Relaxed structures from a DFT study of the etch step (*O)3Si(OCH3) + H2O(g) → (*O)2Si(OCH3)(OH) + *OH (H2O breaking the Si-O back bond) on α-cristobalite SiO2(101) with 4.9 single silanols per nm²

They can include metastable forms, forms that only their symmetry keeps from distorting, and reference structures, such as a clean host or a free molecule. Many lattices were held, and may come from another functional. Learned potentials proposed many of the starting structures, and made any amorphous part.

A slab (1 C, 20 H, 65 O and 32 Si atoms), relaxed in r2SCAN+rVV10 with the first 40 atoms held:
118
Lattice="12.8567 0 0 -2.0524 12.6918 0 0 0 25" pbc="T T F"
H 7.08 2.814 6
H 3.353 5.987 6
H -0.375 9.16 6
H 8.755 12.333 6
H 1.73 0.184 6.474
H 10.859 3.357 6.474
H 7.132 6.53 6.474
H 3.405 9.703 6.474
O 5.86 1.102 7.332
O 2.133 4.275 7.332
O 11.262 7.448 7.332
O 7.535 10.621 7.332
Si 6.589 2.542 7.355
Si 2.862 5.715 7.355
Si -0.866 8.888 7.355
Si 8.264 12.061 7.355
Si 2.254 0.295 7.843
O 9.267 0.518 7.774
Si 11.383 3.467 7.843
O 5.539 3.691 7.774
Si 7.656 6.64 7.843
O 1.812 6.864 7.774
Si 3.929 9.813 7.843
O 10.941 10.037 7.774
O 0 2.816 7.898
O 9.129 5.989 7.898
O 5.402 9.162 7.898
O 1.675 12.335 7.898
Si 5.232 0.017 8.345
O 2.383 1.84 8.29
Si 1.505 3.19 8.345
O 11.512 5.013 8.29
Si 10.634 6.363 8.345
O 7.785 8.186 8.29
Si 6.907 9.536 8.345
O 4.058 11.358 8.29
O 7.806 2.577 8.414
O 4.078 5.75 8.414
O 0.351 8.923 8.414
O 9.481 12.096 8.414
Si 9.104 1.719 8.855
O 10.407 2.675 8.862
Si 5.377 4.889 8.858
O 6.68 5.844 8.864
Si 1.649 8.065 8.856
O 2.956 9.026 8.878
Si 10.782 11.24 8.853
O -0.768 12.192 8.865
O 5.283 0.66 9.823
O 1.523 3.838 9.818
O 10.648 6.998 9.828
O 6.898 10.149 9.835
O 8.909 1.14 10.347
O 5.164 4.311 10.354
O 1.438 7.516 10.36
O 10.607 10.678 10.357
O 0.001 2.189 11.198
Si 0.813 3.591 11.241
O 5.649 8.271 11.22
H 4.181 10.624 11.228
Si 4.607 0.463 11.267
O 9.118 5.397 11.251
Si 9.96 6.782 11.269
Si 6.246 9.784 11.266
O 1.965 11.637 11.305
O 3.411 1.54 11.479
O -0.186 4.815 11.56
O 8.985 8.028 11.592
O 5.031 10.803 11.65
Si 9.363 1.386 11.882
Si 5.621 4.414 11.908
Si 1.923 7.688 11.898
Si 11.077 10.924 11.89
O 7.116 3.838 12.1
O 3.403 7.079 12.075
O -0.281 10.366 12.126
O 10.822 0.748 12.151
O 9.537 2.967 12.197
O 2.043 9.247 12.323
O -1.688 12.492 12.262
O 5.684 0.756 12.415
Si 12.361 1.163 12.362
O 1.967 3.578 12.379
Si 8.642 4.301 12.359
O 5.699 5.939 12.418
O 11.121 6.777 12.401
Si 4.958 7.367 12.392
O 7.397 9.98 12.382
Si 1.273 10.664 12.419
Si 3.246 2.632 12.676
Si -0.413 5.905 12.739
Si 8.742 9.145 12.744
O 8.3 0.653 12.835
O 4.565 3.561 12.793
O 0.866 6.897 12.834
O 10.021 10.137 12.833
Si 6.85 0.534 13.528
H 4.757 11.023 13.705
O -0.254 1.886 13.807
O 8.838 4.962 13.836
O 5.092 8.141 13.812
O 1.467 11.383 13.872
H 3.123 0.918 14.127
H 0.654 1.822 14.143
O 2.876 1.852 14.063
O -0.739 5.146 14.14
H -0.431 4.235 14.234
H 9.725 4.879 14.211
H 5.978 8.224 14.19
O 8.406 8.428 14.165
H 2.382 11.399 14.203
O 4.509 11.785 14.248
H 8.801 7.568 14.342
O 6.793 1.682 14.653
H 4.946 2.159 15.473
C 5.915 1.748 15.77
H 5.773 0.761 16.222
H 6.368 2.41 16.509

A slab (1 C, 20 H, 65 O and 32 Si atoms), relaxed in r2SCAN+rVV10 with the first 40 atoms held:
118
Lattice="12.8567 0 0 -2.0524 12.6918 0 0 0 25" pbc="T T F"
H 7.08 2.814 6
H 3.353 5.987 6
H -0.375 9.16 6
H 8.755 12.333 6
H 1.73 0.184 6.474
H 10.859 3.357 6.474
H 7.132 6.53 6.474
H 3.405 9.703 6.474
O 5.86 1.102 7.332
O 2.133 4.275 7.332
O 11.262 7.448 7.332
O 7.535 10.621 7.332
Si 6.589 2.542 7.355
Si 2.862 5.715 7.355
Si -0.866 8.888 7.355
Si 8.264 12.061 7.355
Si 2.254 0.294 7.843
O 9.266 0.518 7.774
Si 11.383 3.467 7.843
O 5.539 3.691 7.774
Si 7.656 6.64 7.843
O 1.812 6.864 7.774
Si 3.929 9.813 7.843
O 10.942 10.037 7.774
O 0 2.816 7.898
O 9.129 5.989 7.898
O 5.402 9.162 7.898
O 1.675 12.335 7.898
Si 5.232 0.017 8.345
O 2.383 1.84 8.29
Si 1.505 3.19 8.345
O 11.512 5.013 8.29
Si 10.634 6.363 8.345
O 7.785 8.186 8.29
Si 6.907 9.536 8.345
O 4.058 11.358 8.29
O 7.806 2.577 8.414
O 4.078 5.75 8.414
O 0.351 8.923 8.414
O 9.48 12.096 8.414
Si 5.382 4.896 8.846
Si 9.101 1.715 8.858
O 10.406 2.667 8.869
O 6.679 5.855 8.862
Si 1.651 8.065 8.852
O 2.953 9.023 8.864
Si 10.783 11.238 8.856
O -0.774 12.196 8.864
O 5.25 0.649 9.832
O 1.511 3.83 9.828
O 10.644 7.034 9.813
O 6.966 10.182 9.816
O 5.222 4.308 10.338
O 1.461 7.47 10.34
O 8.87 1.117 10.357
O 10.609 10.67 10.358
H 5.318 11.997 10.923
Si 6.216 9.994 11.23
Si 4.52 0.552 11.272
O -0.076 2.285 11.255
Si 0.79 3.654 11.258
O 9.059 5.531 11.259
Si 9.935 6.891 11.25
O 5.416 8.592 11.26
O 5.148 11.198 11.438
O 1.698 11.828 11.358
O 3.488 1.785 11.483
O -0.176 4.92 11.539
O 8.977 8.154 11.55
Si 9.336 1.486 11.88
Si 5.656 4.594 11.872
Si 1.912 7.753 11.873
Si 11.046 10.962 11.895
O 9.537 3.079 12.037
O 10.768 0.818 12.197
O 7.112 3.974 12.202
O 5.78 6.169 12.182
O 3.374 7.138 12.166
O 2.02 9.334 12.151
O -0.35 10.367 12.217
O -1.728 12.547 12.186
O 5.656 0.732 12.388
Si 12.325 1.205 12.381
O 1.91 3.636 12.43
Si 8.661 4.401 12.352
O 11.09 6.867 12.387
Si 4.925 7.524 12.383
O 7.339 10.054 12.397
Si 1.215 10.707 12.432
Si 3.301 2.849 12.705
Si -0.431 6.011 12.712
Si 8.694 9.232 12.731
O 4.542 3.882 12.793
O 0.833 7.012 12.831
O 9.951 10.242 12.848
O 8.244 0.91 12.915
Si 6.771 0.632 13.537
O -0.28 1.842 13.861
O 8.967 4.945 13.854
O 5.15 8.153 13.861
H 5.052 11.141 13.869
O 1.474 11.226 13.943
O 3.108 2.114 14.139
H 9.904 4.98 14.104
O -0.798 5.255 14.111
O 8.345 8.484 14.135
H 0.605 1.721 14.228
H 6.064 8.214 14.172
H 2.393 11.294 14.238
H -0.336 4.433 14.315
O 4.645 11.893 14.312
H 8.878 7.729 14.402
O 6.325 1.767 14.605
H 3.925 1.854 14.585
H 8.179 2.381 15.343
C 7.15 2.219 15.679
H 6.748 3.17 16.03
H 7.143 1.493 16.497
